Relaxed crystal structures

Cs2CdSnSe4 (I-42m), relaxed in HSEsol:
{"group": "I-42m", "cell": {"a": 8.562, "c": 7.087}, "sites": [["Cs", "4c", 0, 0.5, 0], ["Cd", "2a", 0, 0, 0], ["Sn", "2b", 0, 0, 0.5], ["Se", "8i", 0.1583, 0.1583, 0.2656]]}

Li2CdSnSe4 (Pmn21), relaxed in HSEsol:
{"group": "Pmn2_1", "cell": {"a": 8.277, "b": 7.252, "c": 6.8}, "sites": [["Li", "4b", 0.2475, 0.3295, 0], ["Cd", "2a", 0, 0.1547, 0.4972], ["Sn", "2a", 0, 0.8315, 0.0002], ["Se", "4b", 0.2564, 0.3393, 0.3728], ["Se", "2a", 0, 0.8144, 0.3703], ["Se", "2a", 0, 0.1602, 0.8853]]}

Li2CdSiS4 (Pmn21), relaxed in HSEsol:
{"group": "Pmn2_1", "cell": {"a": 7.585, "b": 6.774, "c": 6.279}, "sites": [["Li", "4b", 0.245, 0.3303, 0], ["Cd", "2a", 0, 0.1436, 0.5003], ["Si", "2a", 0, 0.8244, 0.0011], ["S", "4b", 0.2757, 0.3283, 0.3831], ["S", "2a", 0, 0.8063, 0.3383], ["S", "2a", 0, 0.1235, 0.9026]]}

Li2CdSiS4 (Pc), relaxed in HSEsol:
{"group": "Pn", "cell": {"a": 7.823, "b": 6.641, "c": 6.273, "beta": 90.43}, "sites": [["Li", "2a", 0.5, 0.8478, 0], ["Li", "2a", 0.7549, 0.3196, 0.009], ["Cd", "2a", 0.2446, 0.3205, 0.0095], ["Si", "2a", -0.0008, 0.823, 0.0084], ["S", "2a", 0.0089, 0.8217, 0.3462], ["S", "2a", 0.9901, 0.121, 0.8872], ["S", "2a", 0.2241, 0.6834, 0.8917], ["S", "2a", 0.7728, 0.6717, 0.9105]]}

Li2CdSiS4 (I-4), relaxed in HSEsol:
{"group": "I-4", "cell": {"a": 5.581, "c": 10.462}, "sites": [["Li", "2a", 0, 0, 0], ["Li", "2c", 0, 0.5, 0.25], ["Cd", "2d", 0, 0.5, 0.75], ["Si", "2b", 0, 0, 0.5], ["S", "8g", 0.2675, 0.2868, 0.1132]]}

Li2CdSiS4 (I-42m), relaxed in HSEsol:
{"group": "I-42m", "cell": {"a": 5.424, "c": 10.893}, "sites": [["Li", "4d", 0, 0.5, 0.25], ["Cd", "2a", 0, 0, 0], ["Si", "2b", 0, 0, 0.5], ["S", "8i", 0.2824, 0.2824, 0.1206]]}

Li2CdSiS4 (Pna21), relaxed in HSEsol:
{"group": "Pna2_1", "cell": {"a": 13.303, "b": 7.822, "c": 6.274}, "sites": [["Li", "4a", 0.0759, 0.2582, 0.995], ["Li", "4a", 0.3393, 0.9967, 0.0018], ["Cd", "4a", 0.3408, 0.5074, 0.0072], ["Si", "4a", 0.0888, 0.7523, 0.0034], ["S", "4a", 0.0893, 0.743, 0.3411], ["S", "4a", 0.9401, 0.7399, 0.8824], ["S", "4a", 0.1605, 0.5292, 0.8849], ["S", "4a", 0.1622, 0.9809, 0.9076]]}

Mg3CdS4 (Pmn21), relaxed in HSEsol:
{"group": "Pmn2_1", "cell": {"a": 8.07, "b": 6.996, "c": 6.484}, "sites": [["Mg", "4b", 0.2498, 0.3334, 0], ["Cd", "2a", 0, 0.1667, 0.5013], ["Mg", "2a", 0, 0.8314, 0.0003], ["S", "4b", 0.2557, 0.3376, 0.3765], ["S", "2a", 0, 0.8254, 0.3768], ["S", "2a", 0, 0.1647, 0.8911]]}
